Relaxed point defects in Mg6Se5S (C2/m)

Each is one defect in a periodic cell, named by the atoms that it adds and removes. Nearby atoms may have rearranged, and its site needn't be the most stable one. Unless it was free, the lattice is the bulk crystal's, which may come from another functional.

S in place of one Mg atom (Mg23S5Se20, charge -3, atomic moments summing to 0.7 μB), relaxed in r2SCAN:
48
Lattice="-5.5423 5.7593 6.2666 -5.5423 -5.7593 6.2666 7.7581 5.7593 6.2693" pbc="T T T"
Se -1.142 1.887 3.097
Mg -3.309 -1.914 4.718
Mg 0.022 0.082 4.694
Mg -3.267 1.861 4.751
Se 4.385 3.935 6.222
Se -5.504 -1.955 6.256
Se -2.167 -0.047 6.273
Se 1.137 1.91 6.292
Se 7.705 5.736 6.29
Se -2.307 3.728 6.456
Se 1.258 5.871 6.776
Mg -1.011 1.817 7.848
Mg -4.466 3.844 7.843
Mg -4.454 -3.926 7.865
Mg -0.947 -1.873 7.854
Mg 2.238 3.817 7.938
Mg -1.174 5.702 7.888
Mg 5.526 5.783 7.889
Mg -4.735 -0.127 8.157
S -7.203 0.055 8.664
Se -3.078 -2.062 9.212
S 0.11 -0.015 9.365
Se -3.252 1.865 9.41
Se 3.299 1.975 9.424
Se -6.622 3.75 9.425
S -3.386 5.722 9.369
Se -0.013 3.806 9.466
S 3.427 5.732 9.535
Se 0.027 7.665 9.477
S -5.575 -0.462 10.574
Mg -8.139 -0.249 10.884
Mg 1.082 1.799 10.944
Mg -2.276 3.846 10.899
Mg -2.336 7.609 10.897
Mg 1.086 9.671 10.944
Mg -2.753 -0.196 10.997
Mg 1.186 5.742 10.975
Mg -5.468 1.891 11.116
Se -1.232 5.74 12.351
Se -7.771 1.819 12.507
Se -1.149 1.869 12.489
Se -4.408 3.838 12.533
Se 2.223 7.663 12.511
Mg -0.127 7.838 13.929
Mg -0.061 3.702 13.962
Mg -3.342 5.832 14.128
Mg -3.151 1.918 14.341
Se -2.203 3.867 15.73

Se in place of one Mg atom (Mg23S4Se21, charge +2), loosely relaxed in r2SCAN:
48
Lattice="-5.5423 5.7593 6.2666 -5.5423 -5.7593 6.2666 7.7581 5.7593 6.2693" pbc="T T T"
Se -1.1 1.891 3.14
Mg -3.375 -1.929 4.682
Mg -3.373 1.92 4.682
Mg -0.038 3.931 4.665
Se 0.02 0.006 4.754
Se -2.092 -0.008 6.186
Se 1.078 1.867 6.206
Se -5.527 -1.908 6.295
Se -5.525 1.901 6.298
Se -2.205 3.836 6.26
Se 4.413 3.813 6.272
Se 1.151 5.755 6.263
Mg -4.384 -3.881 7.824
Mg -4.387 3.882 7.827
Mg -1.078 5.76 7.779
Mg 5.488 5.754 7.821
Mg -1.081 -1.905 7.908
Mg -1.081 1.9 7.902
Mg -4.657 -0.006 7.979
Mg 2.326 3.995 7.95
Se -3.329 -1.899 9.375
S -6.715 -0.002 9.415
S 0.004 -0.001 9.398
Se -3.327 1.893 9.376
Se 3.321 1.929 9.369
Se 0.028 3.846 9.371
Se -6.638 3.863 9.416
S -3.341 5.76 9.401
Se 0.03 7.671 9.379
S 3.362 5.755 9.455
Mg -2.141 -0.005 10.925
Mg -5.581 1.825 10.937
Mg 1.082 1.871 10.946
Mg -2.22 3.878 10.9
Mg -2.22 7.644 10.897
Mg 1.082 9.647 10.95
Mg -8.843 0.003 10.968
Mg 1.173 5.756 10.966
Se 2.212 0.001 12.523
Se -7.744 1.925 12.529
Se -1.128 1.943 12.542
Se -4.463 3.891 12.477
Se -1.125 5.765 12.481
Mg -0.029 3.945 14.046
Mg -0.029 7.579 14.053
Mg -3.22 1.762 14.216
Mg -3.368 5.76 14.152
Se -2.217 3.826 15.635

Se in place of one Mg atom (Mg23S4Se21, charge -2), relaxed in r2SCAN:
48
Lattice="-5.5423 5.7593 6.2666 -5.5423 -5.7593 6.2666 7.7581 5.7593 6.2693" pbc="T T T"
Se -1.138 1.851 3.107
Mg -3.318 -1.929 4.713
Mg 0.083 0.058 4.668
Mg -3.274 1.892 4.712
Se -5.525 -1.939 6.333
Se -2.147 -0.035 6.266
Se -5.531 1.838 6.34
Se 1.135 1.872 6.315
Se -2.277 3.816 6.318
Se 4.456 3.857 6.303
Se 7.71 5.736 6.308
Se 1.288 5.789 6.475
Mg -4.259 -0.05 7.836
Mg -1.013 1.917 7.815
Mg -1.104 5.697 7.791
Mg -4.404 -3.86 7.946
Mg -0.966 -1.921 7.878
Mg -4.374 3.837 7.872
Mg 2.21 3.848 7.876
Mg 5.496 5.74 7.957
S -7.6 -0.026 9.088
Se -3.037 -2.028 9.358
S 0.029 -0.016 9.441
Se -3.15 1.951 9.421
Se 3.208 1.988 9.443
Se -6.602 3.726 9.444
Se 0.009 3.855 9.443
S -3.367 5.737 9.38
S 3.403 5.708 9.526
Se 0.015 7.585 9.457
Se -5.652 -0.397 9.959
Mg -2.192 -0.052 10.939
Mg -2.239 3.907 10.916
Mg -2.299 7.576 10.94
Mg 1.055 1.854 10.961
Mg 1.199 5.725 10.988
Mg 1.038 9.599 10.959
Mg -8.98 -0.075 11.109
Mg -5.413 1.894 11.102
Se -1.182 5.736 12.45
Se -7.745 1.854 12.515
Se -1.105 1.879 12.524
Se -4.413 3.842 12.546
Mg -0.051 3.688 14.043
Mg -0.032 7.757 14.016
Mg -3.384 5.788 14.145
Mg -3.263 1.797 14.245
Se -2.373 3.735 15.706

Se in place of one Mg atom (Mg23S4Se21, charge -4), loosely relaxed in r2SCAN:
48
Lattice="-5.5423 5.7593 6.2666 -5.5423 -5.7593 6.2666 7.7581 5.7593 6.2693" pbc="T T T"
Se -1.178 1.837 3.069
Mg -3.285 -1.911 4.708
Mg 0.019 0.073 4.686
Mg -3.26 1.841 4.79
Se 4.322 4.052 6.165
Se -5.488 -1.896 6.288
Se -2.144 -0.058 6.273
Se 1.164 1.892 6.299
Se 7.693 5.764 6.282
Se -2.353 3.667 6.563
Se 1.278 6.074 6.854
Mg -0.825 -1.882 7.799
Mg -4.461 -3.958 7.852
Mg -1.01 1.773 7.866
Mg -4.528 3.821 7.874
Mg 2.143 3.903 7.904
Mg -1.15 5.728 7.878
Mg 5.497 5.81 7.854
Mg -4.806 -0.246 8.277
S -7.151 0.428 8.75
Se -2.945 -2.168 9.059
S 0.15 0.004 9.352
Se 3.226 2.101 9.397
Se -6.632 3.82 9.421
S -3.372 5.705 9.36
Se -3.308 1.75 9.464
Se -0.061 3.828 9.472
Se 0.063 7.701 9.516
S 3.418 5.772 9.566
Se -5.479 -1.103 10.643
Mg -7.964 -0.417 10.877
Mg -5.589 1.546 10.899
Mg -2.291 3.814 10.93
Mg -2.331 7.586 10.859
Mg 1.093 9.712 10.945
Mg -3.065 -0.428 10.996
Mg 1.065 1.834 10.957
Mg 1.199 5.782 10.981
Se -7.758 1.732 12.413
Se -1.21 5.768 12.356
Se -4.396 3.843 12.48
Se 2.193 7.745 12.469
Se -1.076 2.03 12.563
Mg -0.265 7.946 13.829
Mg 0.033 3.925 14.057
Mg -3.328 5.841 14.117
Mg -3.037 2.008 14.396
Se -2.124 3.973 15.759

Se in place of one Mg atom (Mg23S4Se21, charge +1, atomic moments summing to 0.7 μB), loosely relaxed in r2SCAN:
48
Lattice="-5.5423 5.7593 6.2666 -5.5423 -5.7593 6.2666 7.7581 5.7593 6.2693" pbc="T T T"
Se -1.11 1.879 3.131
Mg -3.338 -1.944 4.65
Se -0.022 -0.016 4.749
Mg -3.365 1.912 4.657
Mg -0.021 3.894 4.712
Se -2.069 -0.005 6.164
Se 4.441 3.847 6.227
Se -5.509 -1.914 6.289
Se -5.493 1.873 6.26
Se -2.223 3.833 6.265
Se 1.196 2.093 6.376
Mg -4.384 -3.895 7.84
Mg 5.499 5.715 7.833
Mg -1.112 5.759 7.809
Mg -1.077 -1.899 7.905
Mg -1.036 1.924 7.878
Mg -4.419 3.877 7.854
Mg 2.308 3.946 7.908
Mg -4.664 -0.005 7.981
Se -6.735 3.667 9.263
Se -3.332 -1.893 9.366
S -6.707 -0.065 9.423
S 0 0.006 9.383
Se -3.313 1.895 9.369
Se 3.317 1.9 9.428
Se 0.002 3.871 9.414
S 3.36 5.729 9.433
S -3.322 5.766 9.406
Se 0.021 7.682 9.381
Mg -2.146 -0.001 10.927
Mg -5.604 1.854 10.903
Mg 1.077 1.87 10.943
Mg -2.222 3.889 10.907
Mg -2.257 7.656 10.937
Mg 1.085 9.65 10.946
Mg -8.831 0 10.967
Mg 1.175 5.753 10.957
Se -11.08 -0.002 12.527
Se -4.412 0.066 12.519
Se -7.743 1.928 12.542
Se -1.12 1.942 12.545
Se -4.451 3.926 12.483
Se -1.123 5.768 12.503
Mg -0.043 7.582 14.047
Mg -0.02 3.924 14.06
Mg -3.377 5.818 14.142
Mg -3.224 1.764 14.215
Se -2.232 3.825 15.631

Se in place of one Mg atom (Mg23S4Se21, charge -1, atomic moments summing to 0.6 μB), loosely relaxed in r2SCAN:
48
Lattice="-5.5423 5.7593 6.2666 -5.5423 -5.7593 6.2666 7.7581 5.7593 6.2693" pbc="T T T"
Se -1.163 1.824 3.083
Mg -3.334 -1.922 4.708
Mg 0.085 0.069 4.667
Mg -3.286 1.9 4.696
Se -5.519 -1.928 6.349
Se -2.155 -0.031 6.252
Se -5.527 1.853 6.332
Se 1.15 1.871 6.329
Se -2.301 3.816 6.333
Se 4.45 3.834 6.302
Se 7.708 5.739 6.297
Se 1.23 5.796 6.432
Mg -0.983 -1.9 7.839
Mg -4.257 0.003 7.806
Mg -1.019 1.923 7.808
Mg -1.16 5.7 7.821
Mg -4.421 -3.891 7.917
Mg 2.213 3.828 7.87
Mg -4.383 3.856 7.873
Mg 5.475 5.734 7.934
S -7.436 -0.032 9.169
Se -3.089 -2.005 9.365
S 0.014 -0.01 9.423
Se -3.197 1.93 9.419
Se 3.255 1.948 9.446
Se -6.602 3.74 9.443
Se 0.013 3.85 9.446
S -3.351 5.742 9.398
Se -0.021 7.615 9.434
S 3.356 5.713 9.472
Se -5.562 -0.615 10.093
Mg -2.129 -0.03 10.944
Mg -2.232 3.899 10.93
Mg 1.034 9.606 10.946
Mg 1.061 1.86 10.961
Mg 1.194 5.73 10.984
Mg -2.298 7.574 10.976
Mg -8.979 -0.086 11.102
Mg -5.408 1.941 11.07
Se -7.733 1.866 12.513
Se -1.118 1.892 12.53
Se -4.405 3.849 12.543
Se -1.143 5.734 12.488
Mg -0.011 7.742 14.035
Mg -0.066 3.699 14.063
Mg -3.378 5.782 14.145
Mg -3.288 1.848 14.207
Se -2.36 3.747 15.7

Se in place of one Mg atom (Mg23S4Se21, charge -3, atomic moments summing to 0.6 μB), relaxed in r2SCAN:
48
Lattice="-5.5423 5.7593 6.2666 -5.5423 -5.7593 6.2666 7.7581 5.7593 6.2693" pbc="T T T"
Se -1.149 1.866 3.083
Mg -3.306 -1.903 4.728
Mg 0.027 0.082 4.695
Mg -3.258 1.863 4.756
Se 4.408 3.927 6.232
Se -5.503 -1.947 6.271
Se -2.162 -0.039 6.278
Se 1.136 1.91 6.3
Se 7.735 5.743 6.268
Se -2.35 3.739 6.468
Se 1.319 5.877 6.735
Mg -0.936 -1.881 7.843
Mg -1.029 1.835 7.837
Mg -1.145 5.699 7.85
Mg -4.437 -3.907 7.883
Mg -4.482 3.848 7.862
Mg 2.237 3.823 7.934
Mg 5.532 5.769 7.889
Mg -4.75 -0.118 8.149
S -7.257 0.079 8.676
Se -3.036 -2.045 9.227
S 0.082 -0.008 9.389
Se -3.27 1.864 9.42
Se 3.287 1.974 9.436
Se -6.62 3.746 9.436
S -3.391 5.732 9.364
Se -0.015 3.809 9.453
S 3.429 5.724 9.54
Se 0.038 7.649 9.47
Se -5.634 -0.647 10.599
Mg -8.331 -0.187 10.885
Mg 1.083 1.812 10.946
Mg -2.285 3.86 10.884
Mg -2.339 7.601 10.886
Mg 1.089 9.659 10.946
Mg -2.548 -0.135 10.981
Mg 1.181 5.741 10.976
Mg -5.461 1.842 11.118
Se -1.239 5.736 12.341
Se -7.769 1.833 12.515
Se -1.129 1.877 12.487
Se -4.41 3.836 12.528
Se 2.225 7.655 12.513
Mg -0.111 7.85 13.924
Mg -0.056 3.721 13.968
Mg -3.349 5.828 14.121
Mg -3.151 1.911 14.347
Se -2.219 3.861 15.722

Mg in place of one S atom (Mg25S3Se20, charge +2), loosely relaxed in r2SCAN:
48
Lattice="-5.5423 5.7593 6.2666 -5.5423 -5.7593 6.2666 7.7581 5.7593 6.2693" pbc="T T T"
Se -1.105 1.956 3.132
Mg 0.115 -0.001 4.624
Mg -3.336 -1.891 4.671
Mg -3.336 1.886 4.67
Mg 0.109 3.629 4.9
Se -2.11 -0.002 6.202
Se -2.204 3.846 6.241
Se 4.353 3.903 6.204
Se -5.552 -1.914 6.29
Se -5.551 1.906 6.293
Se 1.191 1.861 6.323
Se 7.655 5.757 6.33
Mg -4.208 -0.006 7.617
Mg -1.157 5.757 7.847
Mg -4.419 -3.873 7.86
Mg -1.046 -1.868 7.878
Mg -1.044 1.865 7.876
Mg -4.42 3.869 7.86
Mg 2.23 3.911 7.875
Mg 5.431 5.758 7.91
Se -3.383 -1.899 9.373
Mg -6.654 0.019 9.395
S 0.003 -0.001 9.4
Se -3.385 1.893 9.372
Se 3.39 1.893 9.427
Se -6.65 3.794 9.399
Se 0.002 3.823 9.4
S -3.32 5.756 9.385
S 3.323 5.757 9.415
Se 0.002 7.692 9.4
Mg -2.213 0.001 10.866
Mg 1.048 1.865 10.924
Mg -2.227 3.911 10.925
Mg -2.229 7.603 10.923
Mg 1.048 9.649 10.922
Mg 1.16 5.757 10.953
Mg -9.089 -0.006 11.182
Mg -5.427 2.132 11.178
Se -4.487 -0.002 12.496
Se -7.746 1.906 12.505
Se -1.188 1.859 12.477
Se -4.351 3.901 12.593
Se -1.051 5.758 12.572
Mg -0.107 3.627 13.899
Mg -0.113 7.895 13.887
Mg -3.311 1.845 14.143
Mg -3.328 5.76 14.199
Se -2.156 3.861 15.695

Mg in place of one S atom (Mg25S3Se20, charge +4), relaxed in r2SCAN:
48
Lattice="-5.5423 5.7593 6.2666 -5.5423 -5.7593 6.2666 7.7581 5.7593 6.2693" pbc="T T T"
Se -1.091 1.996 3.151
Mg -3.293 -1.868 4.694
Mg 0.213 -0.003 4.656
Mg -3.292 1.864 4.694
Mg 0.087 3.648 4.922
Se -1.965 -0.004 6.125
Se 4.326 3.956 6.173
Se -5.51 1.897 6.349
Se 1.229 1.868 6.345
Se -2.214 3.84 6.25
Se -5.515 -1.891 6.362
Se 7.651 5.758 6.37
Mg -6.569 0.008 7.456
Mg -3.785 -0.008 7.72
Mg -4.385 -3.917 7.894
Mg -1.006 -1.91 7.869
Mg -1.008 1.902 7.869
Mg -4.385 3.911 7.891
Mg 2.177 3.934 7.867
Mg -1.173 5.757 7.852
Mg 5.467 5.757 7.904
Se -3.389 -1.924 9.394
S -0.046 -0.004 9.402
Se -3.393 1.914 9.391
Se -6.634 3.751 9.414
Se -0.012 3.841 9.449
S -3.284 5.755 9.447
S 3.362 5.756 9.391
Se -0.01 7.672 9.445
Se 3.293 1.926 9.547
Mg 1.251 5.758 10.748
Mg -2.283 -0.002 10.859
Mg 0.987 1.819 10.939
Mg -2.237 3.843 10.918
Mg -2.234 7.668 10.92
Mg 0.991 9.691 10.939
Mg -9.079 -0.003 11.209
Mg -5.458 2.105 11.189
Se -1.216 1.802 12.441
Se -4.52 -0.002 12.487
Se -7.759 1.915 12.517
Se -4.312 3.886 12.61
Se -1.064 5.761 12.821
Mg -3.362 1.822 14.134
Mg -0.379 3.376 14.095
Mg -0.394 8.141 14.099
Mg -3.415 5.757 14.302
Se -2.242 3.833 15.809

Mg in place of one S atom (Mg25S3Se20, charge -2), relaxed in r2SCAN:
48
Lattice="-5.5423 5.7593 6.2666 -5.5423 -5.7593 6.2666 7.7581 5.7593 6.2693" pbc="T T T"
Se -1.107 1.837 3.134
Mg -3.292 -1.936 4.615
Mg -3.293 1.931 4.614
Mg 0.053 0 4.65
Mg -0.136 3.838 4.83
Se -2.232 -0.003 6.283
Se 1.092 1.921 6.281
Se 4.452 3.837 6.252
Se 1.132 5.755 6.404
Se -2.275 3.74 6.469
Mg -4.556 -0.001 7.605
Mg -4.466 -3.826 7.914
Mg -1.122 -1.848 7.931
Mg -1.122 1.843 7.93
Mg -4.465 3.825 7.916
Mg 2.28 3.878 7.898
Mg -1.161 5.756 7.869
Mg 5.495 5.758 7.884
Se 3.387 1.871 9.337
Mg -6.651 0.002 9.399
S 0.003 -0.001 9.402
Se -0.001 3.811 9.405
Se -6.648 3.921 9.401
S -3.362 5.755 9.389
S 3.364 5.76 9.406
Se 0.005 7.704 9.401
Se -3.385 -1.874 9.459
Se -3.391 1.863 9.458
Mg 1.128 1.844 10.871
Mg -2.281 3.88 10.901
Mg 1.167 5.759 10.932
Mg -2.281 7.636 10.901
Mg 1.127 9.672 10.871
Mg -2.246 -0.002 10.991
Mg -5.679 1.921 11.101
Mg -8.744 -0.005 11.192
Se 2.278 3.743 12.331
Se 2.278 7.775 12.331
Se -1.126 5.76 12.396
Se -11.065 0 12.515
Se -1.092 1.922 12.518
Se -4.449 3.835 12.549
Se -7.818 2.014 12.737
Mg 0.143 3.834 13.969
Mg 0.141 7.682 13.967
Mg -3.296 5.759 14.073
Mg -3.261 1.877 14.164
Se -2.149 3.892 15.605

Mg in place of one S atom (Mg25S3Se20, charge -4), relaxed in r2SCAN:
48
Lattice="-5.5423 5.7593 6.2666 -5.5423 -5.7593 6.2666 7.7581 5.7593 6.2693" pbc="T T T"
Se -1.115 1.868 3.131
Mg 0.028 -0.001 4.628
Mg -3.321 1.933 4.648
Mg -3.325 -1.939 4.653
Mg -0.052 3.975 4.714
Se 1.089 1.928 6.248
Se -2.206 -0.001 6.268
Se 4.446 3.841 6.275
Se -2.262 3.768 6.391
Se 1.197 5.76 6.423
Mg -4.323 0.034 7.848
Mg -1.2 5.759 7.821
Mg -4.465 -3.819 7.857
Mg -1.063 -1.906 7.869
Mg -1.057 1.899 7.875
Mg -4.466 3.828 7.861
Mg 2.262 3.918 7.91
Mg 5.549 5.756 7.878
Mg -6.552 -0.045 9.22
Se 3.187 1.952 9.349
Se -3.19 -1.983 9.449
S -0.013 -0.001 9.393
Se -6.654 3.889 9.4
Se 0.011 3.895 9.391
S -3.402 5.76 9.352
S 3.397 5.758 9.431
Se 0.008 7.622 9.392
Se -3.181 1.988 9.457
Mg -8.685 -0.008 10.805
Mg -5.599 1.751 10.926
Mg 1.077 1.881 10.936
Mg -2.263 3.935 10.875
Mg -2.263 7.59 10.869
Mg 1.066 9.642 10.934
Mg -2.22 -0.007 10.96
Mg 1.197 5.758 10.992
Se 2.241 3.773 12.409
Se -1.217 5.763 12.359
Se 2.24 7.755 12.402
Se -11.046 0 12.497
Se -1.1 1.908 12.536
Se -4.456 3.825 12.51
Se -7.799 1.98 12.647
Mg -0.095 3.899 14.094
Mg -3.363 5.755 14.077
Mg -0.048 7.597 14.117
Mg -3.288 1.84 14.174
Se -2.366 3.8 15.618

Mg in place of one S atom (Mg25S3Se20, charge +3, atomic moments summing to 0.3 μB), loosely relaxed in r2SCAN:
48
Lattice="-5.5423 5.7593 6.2666 -5.5423 -5.7593 6.2666 7.7581 5.7593 6.2693" pbc="T T T"
Se -1.1 1.942 3.143
Mg 0.186 -0.002 4.649
Mg -3.328 -1.869 4.699
Mg -3.329 1.864 4.7
Mg 0.059 3.698 4.839
Se -2.013 -0.003 6.154
Se -2.214 3.837 6.236
Se 4.34 3.951 6.183
Se 1.207 1.895 6.313
Se 7.69 5.757 6.323
Se -5.571 -1.848 6.418
Se -5.572 1.845 6.415
Mg -3.858 -0.004 7.724
Mg -4.396 -3.9 7.868
Mg -1.003 -1.916 7.864
Mg -6.612 0 7.931
Mg -1.003 1.911 7.864
Mg -4.396 3.894 7.867
Mg 2.18 3.938 7.873
Mg -1.178 5.757 7.853
Mg 5.47 5.757 7.903
Se -3.357 -1.922 9.387
S -0.022 -0.003 9.381
Se -3.357 1.915 9.386
Se -6.642 3.811 9.41
Se -0.003 3.849 9.45
S -3.292 5.756 9.427
S 3.335 5.757 9.427
Se -0.002 7.665 9.449
Se 3.312 1.937 9.495
Mg -2.259 -0.002 10.852
Mg 1.014 1.832 10.929
Mg -2.224 3.879 10.939
Mg 1.201 5.757 10.897
Mg -2.224 7.635 10.939
Mg 1.015 9.68 10.931
Mg -8.993 -0.002 11.109
Mg -5.484 2.055 11.105
Se -1.202 1.804 12.45
Se -4.526 -0.002 12.488
Se -7.758 1.918 12.503
Se -4.336 3.859 12.578
Se -1.025 5.759 12.739
Mg -3.361 1.817 14.14
Mg -0.311 3.388 14.061
Mg -0.315 8.127 14.061
Mg -3.387 5.757 14.223
Se -2.228 3.819 15.761

Mg in place of one S atom (Mg25S3Se20, charge +1, atomic moments summing to 0.3 μB), loosely relaxed in r2SCAN:
48
Lattice="-5.5423 5.7593 6.2666 -5.5423 -5.7593 6.2666 7.7581 5.7593 6.2693" pbc="T T T"
Se -1.106 1.856 3.132
Mg 0.107 -0.001 4.627
Mg -3.335 -1.893 4.664
Mg -3.336 1.889 4.665
Mg 0.033 3.648 4.79
Se -2.127 -0.002 6.222
Se 4.386 3.87 6.234
Se -5.526 -1.92 6.27
Se -5.527 1.914 6.272
Se 1.158 1.888 6.298
Se -2.229 3.841 6.259
Se 7.672 5.757 6.311
Mg -4.229 -0.006 7.653
Mg -1.162 5.758 7.831
Mg -4.419 -3.871 7.867
Mg -1.06 -1.877 7.879
Mg -1.06 1.874 7.878
Mg -4.419 3.866 7.867
Mg 2.223 3.914 7.86
Mg 5.438 5.758 7.907
Se -3.339 -1.913 9.381
Mg -6.651 0.004 9.396
S 0.002 -0.001 9.399
Se -3.341 1.906 9.381
Se 3.342 1.909 9.419
Se 0.001 3.836 9.4
Se -6.649 3.901 9.399
S -3.304 5.757 9.398
S 3.307 5.759 9.403
Se 0.002 7.679 9.399
Mg -2.202 -0.001 10.898
Mg 1.062 1.874 10.921
Mg -2.22 3.913 10.94
Mg -2.221 7.602 10.94
Mg 1.063 9.641 10.92
Mg 1.165 5.757 10.969
Mg -9.068 -0.001 11.145
Mg -5.509 2.11 11.061
Se -4.495 -0.001 12.474
Se -7.771 1.915 12.527
Se -1.156 1.888 12.502
Se -4.384 3.869 12.565
Se -1.044 5.759 12.593
Mg -0.028 3.647 14.008
Mg -0.033 7.872 14.006
Mg -3.318 1.843 14.127
Mg -3.338 5.758 14.169
Se -2.199 3.849 15.687

Mg in place of one S atom (Mg25S3Se20, charge -1, atomic moments summing to 0.3 μB), relaxed in r2SCAN:
48
Lattice="-5.5423 5.7593 6.2666 -5.5423 -5.7593 6.2666 7.7581 5.7593 6.2693" pbc="T T T"
Se -1.105 1.899 3.131
Mg -3.313 -1.916 4.627
Mg 0.05 -0.002 4.628
Mg -3.313 1.913 4.626
Mg -0.019 3.822 4.876
Se 4.432 3.875 6.236
Se -2.198 -0.002 6.251
Se 1.113 1.882 6.297
Se 7.743 5.759 6.283
Se -2.246 3.768 6.394
Se 1.153 5.757 6.402
Mg -4.445 -0.001 7.636
Mg -4.441 -3.846 7.904
Mg -1.105 -1.851 7.905
Mg -1.105 1.848 7.905
Mg -4.441 3.843 7.905
Mg 2.285 3.874 7.899
Mg -1.168 5.758 7.877
Mg 5.494 5.758 7.906
Se -3.351 -1.906 9.439
Mg -6.65 0 9.398
S 0.002 -0.001 9.399
Se -3.351 1.901 9.439
Se 3.354 1.903 9.362
Se 0.001 3.822 9.399
Se -6.649 3.858 9.398
S -3.356 5.756 9.391
S 3.359 5.759 9.411
Se 0.002 7.694 9.399
Mg -2.236 -0.002 10.948
Mg 1.107 1.848 10.894
Mg -2.281 3.873 10.901
Mg 1.17 5.758 10.923
Mg -2.281 7.642 10.901
Mg 1.107 9.668 10.894
Mg -5.561 1.935 11.143
Mg -8.853 -0.003 11.163
Se 2.25 3.769 12.407
Se -1.151 5.759 12.398
Se 2.25 7.748 12.406
Se -1.111 1.882 12.503
Se -4.429 3.874 12.564
Se -7.789 1.988 12.659
Mg 0.021 3.821 13.923
Mg 0.02 7.695 13.922
Mg -3.304 5.758 14.119
Mg -3.258 1.883 14.166
Se -2.189 3.855 15.628

Mg in place of one Se atom (Mg25S4Se19, charge +2), loosely relaxed in r2SCAN:
48
Lattice="-5.5423 5.7593 6.2666 -5.5423 -5.7593 6.2666 7.7581 5.7593 6.2693" pbc="T T T"
Mg 1.361 1.614 1.926
Se -1.054 1.991 3.069
Mg -3.177 -1.756 4.481
Mg 0.075 -0.007 4.723
Mg -3.362 1.902 4.676
Mg -0.015 3.92 4.679
Se -2.272 0.006 6.22
Mg -5.53 -2.511 6.26
Se 1.111 1.923 6.264
Se -2.214 3.876 6.252
Se 4.433 3.877 6.278
Mg -1.119 -1.904 7.793
Mg -1.115 1.893 7.795
Mg -4.351 3.864 7.833
Mg 2.233 3.92 7.849
Mg 5.507 5.808 7.837
Mg -4.474 0.105 7.907
Mg -1.121 5.743 7.858
S -0.087 -0.108 9.306
Se -6.572 3.88 9.345
Se -3.372 -1.923 9.363
S -6.65 0.044 9.393
Se -3.281 1.92 9.41
Se 0.046 3.837 9.431
S 3.326 5.804 9.402
Se -0.043 7.679 9.384
Se 3.273 1.994 9.461
S -3.235 5.649 9.491
Mg 0.856 1.617 10.606
Mg -2.202 -0.018 10.937
Mg -5.553 1.9 10.945
Mg 1.151 5.864 10.887
Mg -8.827 0.049 10.955
Mg -2.203 3.854 11.004
Mg -2.206 7.654 11
Mg 1.028 9.624 10.959
Se -4.434 0.04 12.53
Se 2.218 0.191 12.532
Se -7.867 1.999 12.535
Se -1.002 1.997 12.528
Se -4.433 3.815 12.53
Se 2.217 7.709 12.531
Se -1.052 5.766 12.575
Mg -3.313 1.9 14.116
Mg -3.396 5.752 14.072
Mg 0.039 7.662 14.118
Mg -0.141 4 14.308
Se -2.291 3.88 15.716

Mg in place of one Se atom (Mg25S4Se19, charge +4), relaxed in r2SCAN:
48
Lattice="-5.5423 5.7593 6.2666 -5.5423 -5.7593 6.2666 7.7581 5.7593 6.2693" pbc="T T T"
Mg -1.023 1.163 1.423
Se -1.203 -1.11 2.905
Mg -3.317 -1.785 4.706
Mg 0.103 4.082 4.836
Mg 0.069 -0.155 4.904
Mg -3.56 1.914 4.951
Se 1.009 1.864 6.159
Se 4.364 3.681 6.15
Se -2.121 3.815 6.234
Se -2.255 0.033 6.315
Se -5.633 1.939 6.437
Se 1.277 5.736 6.434
Se -5.609 -2.241 6.64
Mg -3.751 -3.781 7.748
Mg 1.97 3.584 7.812
Mg -4.386 3.946 7.834
Mg -1.003 -1.789 7.882
Mg -4.492 -0.002 7.915
Mg -1.112 1.881 7.883
Mg 4.431 5.349 7.918
Mg -1.065 5.731 7.874
S -3.326 5.838 9.314
Se -3.343 -1.864 9.445
S -6.593 0.042 9.444
S 0.053 0.028 9.41
Se 3.388 2.025 9.38
Se -0.056 7.743 9.397
Se -3.321 1.975 9.453
Se -0.025 3.803 9.51
S 3.104 5.821 9.783
Mg -8.638 0.037 10.904
Mg -2.068 -0.016 10.915
Mg 1.153 1.844 10.882
Mg -2.291 3.979 10.87
Mg -2.323 7.628 10.887
Mg 0.958 5.873 10.98
Mg 1.082 9.645 10.969
Mg -5.304 1.733 11.074
Se -10.792 -0.045 12.312
Se -7.509 2.055 12.334
Se -1.18 5.781 12.503
Se -4.322 3.802 12.569
Se -0.995 1.772 12.806
Mg -0.096 4.189 14.115
Mg -0.046 7.658 14.091
Mg -3.357 5.752 14.175
Mg -3.342 1.942 14.306
Se -2.097 3.792 15.727

Mg in place of one Se atom (Mg25S4Se19, charge -2), loosely relaxed in r2SCAN:
48
Lattice="-5.5423 5.7593 6.2666 -5.5423 -5.7593 6.2666 7.7581 5.7593 6.2693" pbc="T T T"
Se -1.162 1.857 3.307
Mg -3.486 -1.773 4.46
Mg -3.389 1.84 4.728
Mg -0.021 3.901 4.706
Mg -0.009 -0.02 4.753
Se -2.285 -0.045 6.323
Se 1.108 1.894 6.266
Se -2.237 3.847 6.261
Se 4.459 3.852 6.268
Se -5.541 5.681 6.264
Mg -1.121 1.862 7.816
Mg -4.424 3.867 7.84
Mg 2.241 3.902 7.821
Mg -1.18 5.776 7.836
Mg 5.547 5.844 7.783
Mg -1.135 -1.887 7.892
Mg -4.683 -0.028 7.9
Mg -4.474 -3.952 8.022
Se 3.383 1.859 9.22
S 3.394 5.876 9.192
Se -0.013 3.835 9.287
S 0.013 -0.016 9.379
Se -3.357 1.9 9.398
Se -6.679 3.856 9.42
S -3.338 5.741 9.416
Se 0.037 7.661 9.398
Se -3.31 -1.929 9.509
S -6.717 0.113 9.604
Mg 1.154 1.804 10.773
Mg -2.189 3.874 10.902
Mg 1.361 5.73 10.892
Mg -2.143 0.016 10.96
Mg -8.871 0.082 11.013
Mg -5.629 1.915 11.016
Mg -2.203 7.624 10.979
Mg 1.102 9.627 10.955
Se -4.43 0.037 12.528
Se -1.041 1.979 12.453
Mg 2.218 3.665 12.531
Se -4.433 3.834 12.531
Se -1.045 5.721 12.469
Se 2.218 7.766 12.532
Se -7.819 1.972 12.608
Mg -3.236 1.916 14.046
Mg -3.312 5.739 14.041
Mg 0.067 7.596 14.066
Mg 0.162 3.983 14.332
Se -2.186 3.859 15.642
